Relaxed structures: InAs/Al0.6875Ga0.3125As0.1875Sb0.8125 on InP(001)

Each layer is strained to the substrate's lattice, and an alloy is one quasirandom cell.

Bulk Al0.6875Ga0.3125As0.1875Sb0.8125, strained in its (001) plane (11 Al, 3 As, 5 Ga and 13 Sb atoms), relaxed in r2SCAN+rVV10:
32
Lattice="8.3226 0 0 0 8.3226 0 0 0 12.4305" pbc="T T T"
Al 4.139 4.046 0.639
Ga 0.014 4.162 0.745
Al 4.068 0.094 0.754
Al 0.108 0 0.87
As 2.117 0.017 2.292
Sb 6.221 0.016 2.29
Sb 6.22 4.147 2.289
Sb 2.099 4.151 2.296
Al 2.083 1.977 3.786
Al 2.099 6.352 3.771
Al 6.251 2.063 3.906
Al 6.233 6.262 3.888
Sb 0.045 2.041 5.446
Sb 4.128 2.043 5.437
Sb 4.125 6.284 5.445
Sb 0.043 6.285 5.451
Al 0.017 4.145 7.003
Al 4.149 4.158 6.975
Ga 0.087 0.021 7.108
Al 4.054 0.007 7.096
As 2.087 0.033 8.578
Sb 6.232 0.013 8.585
Sb 2.098 4.14 8.585
Sb 6.228 4.135 8.598
Al 2.082 6.353 10.004
Ga 2.149 1.998 10.108
Ga 6.247 6.253 10.134
Ga 6.149 2.052 10.214
As 4.115 2.031 11.636
Sb 4.126 6.27 11.644
Sb 0.022 2.046 11.66
Sb 0.038 6.277 11.654

A superlattice of the two layers (18 Al, 28 As, 6 Ga, 24 In and 20 Sb atoms), relaxed in r2SCAN:
96
Lattice="8.3226 0 0 0 8.3226 0 0 0 37.5667" pbc="T T T"
In 4.17 0.002 0.832
In 0.033 4.183 0.775
In 4.13 4.165 0.804
In 8.316 8.301 0.809
As 6.251 4.169 2.337
As 2.073 4.169 2.398
As 2.075 8.318 2.386
As 6.25 8.318 2.395
In 6.25 2.099 3.943
In 2.076 2.078 3.961
In 2.082 6.248 3.973
In 6.245 6.227 3.955
As 4.168 2.085 5.523
As 8.32 2.085 5.536
As 4.168 6.24 5.537
As 8.32 6.24 5.541
In 4.166 0.005 7.106
In 8.322 0.002 7.112
In 0.002 4.161 7.116
In 4.163 4.159 7.111
As 2.084 0.002 8.687
As 6.242 0.002 8.687
As 2.084 4.161 8.688
As 6.242 4.161 8.687
In 2.082 2.083 10.267
In 6.244 2.081 10.262
In 2.084 6.241 10.265
In 6.242 6.243 10.26
As 4.166 2.085 11.84
As 8.321 2.086 11.841
As 4.166 6.239 11.841
As 8.32 6.237 11.837
In 4.161 0.002 13.409
In 4.181 4.161 13.423
In 8.307 4.163 13.424
In 0.002 8.321 13.407
As 2.081 0 14.981
As 6.243 0 14.98
As 2.084 4.161 14.972
As 6.243 4.162 15.032
In 2.078 2.088 16.546
In 2.081 6.235 16.544
In 6.247 2.054 16.585
In 6.243 6.269 16.585
As 0.02 2.067 18.163
As 4.143 2.06 18.161
As 0.02 6.255 18.155
As 4.143 6.259 18.159
Al 4.165 4.162 19.461
Ga 8.319 4.164 19.487
Al 0.099 8.319 19.525
Al 4.067 8.316 19.535
Sb 2.08 4.166 21.044
As 2.077 8.315 21.008
Sb 6.249 8.313 21.018
Sb 6.243 4.168 21.082
Al 2.078 1.963 22.493
Al 2.063 6.357 22.519
Al 6.251 2.042 22.63
Al 6.26 6.279 22.661
Sb 4.121 2.035 24.149
Sb 0.047 2.035 24.167
Sb 0.047 6.287 24.229
Sb 4.116 6.287 24.165
Al 0.016 4.129 25.74
Al 4.147 4.154 25.689
Ga 0.09 0.034 25.85
Al 4.052 0.007 25.817
As 2.093 0.034 27.303
Sb 6.227 0.013 27.31
Sb 2.103 4.136 27.309
Sb 6.221 4.131 27.32
Al 2.083 6.354 28.723
Ga 2.148 1.993 28.828
Ga 6.144 2.05 28.937
Ga 6.245 6.251 28.858
Sb 0.022 2.041 30.378
As 4.11 2.025 30.351
Sb 0.042 6.283 30.374
Sb 4.122 6.274 30.364
Al 4.126 4.04 31.769
Al 4.07 0.098 31.908
Ga 0.031 4.161 31.884
Al 0.103 0.003 32.029
As 2.119 0.025 33.444
Sb 2.108 4.145 33.448
Sb 6.215 4.14 33.385
Sb 6.215 0.026 33.456
Al 2.113 6.355 34.913
Al 2.085 1.976 34.955
Al 6.247 2.102 35.047
Al 6.212 6.227 34.997
Sb 0.024 6.26 36.509
Sb 0.031 2.063 36.579
Sb 4.139 2.07 36.581
Sb 4.137 6.259 36.575
